ZrTa3Ge2 (I4mm)

This crystal was modelled from ZrTi3Ge2 (I4mm; itself a constructed crystal) by replacing Ti by Ta.

Method
The geometry is from r2SCAN (our DFT code, 500 eV cutoff) under symmetry constraints. Values from PBEsol (our DFT code) follow a separate relaxation.

Computing times, on virtual CPUs of a shared Intel Xeon server
Method | k-points | One run
r2SCAN (our DFT code) | 10×10×10 | 3.1 min on 1 CPU
PBEsol (our DFT code) | 10×10×10 | 2 min on 1 CPU
r2SCAN+SOC (our DFT code) | 10×10×10 | 5 min on 2 CPUs
MVS (VASP) | 10×10×10 | not given
HSE06 (our DFT code) | 8×8×8 | 1.7 min on 8 CPUs
One run is the wall time to compute the 6-atom cell from scratch, at fixed geometry with those k-points, plus any analysis of its bands, orbitals and charges, which differs between methods.

The plasma energy is the unscreened one, from the bands' slopes on the Fermi surface, which was sampled on a fine grid of its own, and not on the k-mesh. It is not the plasmon's energy, which is shifted by transitions between bands. Among metals that have been measured, Drude fits to optical data mostly come within 10% of such values for simple and noble metals. They are up to about 40% lower for transition metals and their compounds, and lower still for strongly correlated ones. The mean over directions is a root mean square, and can be far from the value in any one direction: here the values in the basal plane and along c differ by a factor of up to 1.9. Spin-orbit coupling can matter with Ta: in tests on metals with 5d elements, it lowered the plasma energy by 5% typically and 17% at most. The product ρλ of resistivity and mean free path follows from the Fermi surface alone, which was sampled on a fine grid of its own, and not on the k-mesh. It assumes one mean free path λ for all electrons, and gives neither ρ nor λ by itself. The smaller it is, the less resistivity a thin film's or wire's surfaces add. As a guide to real films it is rough: among metals that have been measured, fits to resistivity against thickness match it for some, and are larger for most, at times tenfold. The mean over directions is a harmonic one, and can be far from the value in any one direction: here the values in the basal plane and along c differ by a factor of up to 2.5. Spin-orbit coupling can matter with Ta: in tests on W and Pt, it raised ρλ by 10 to 25%.

Structure
The crystal is tetragonal, I4mm (No. 107), with a = 3.841 Å, c = 14.517 Å. Its sites are Ta 2a (0, 0, 0.6454), 4b (0, 1/2, 0.3165); Ge 2a (0, 0, 0.4548), 2a (0, 0, 0.1806); Zr 2a (0, 0, 0.9947).

Stability
At 0 K, PBEsol finds an imaginary vibration in a supercell of 384 atoms, which may only come from too few k-points.

Properties
Method | Formation energy (eV/atom) | Volume per atom (Å³) | Drude plasma energy (mean over directions), in eV | Resistivity times mean free path, ρλ (mean over directions), in 10⁻¹⁶ Ω m²
r2SCAN | −0.500 | 17.85 | 3.66 | 21.5
PBEsol | −0.493 | 17.50 | 3.68 | 20.0

It has no band gap in r2SCAN, and the states at the Fermi level are mainly Ta d and Zr d. It has none in HSE06 either.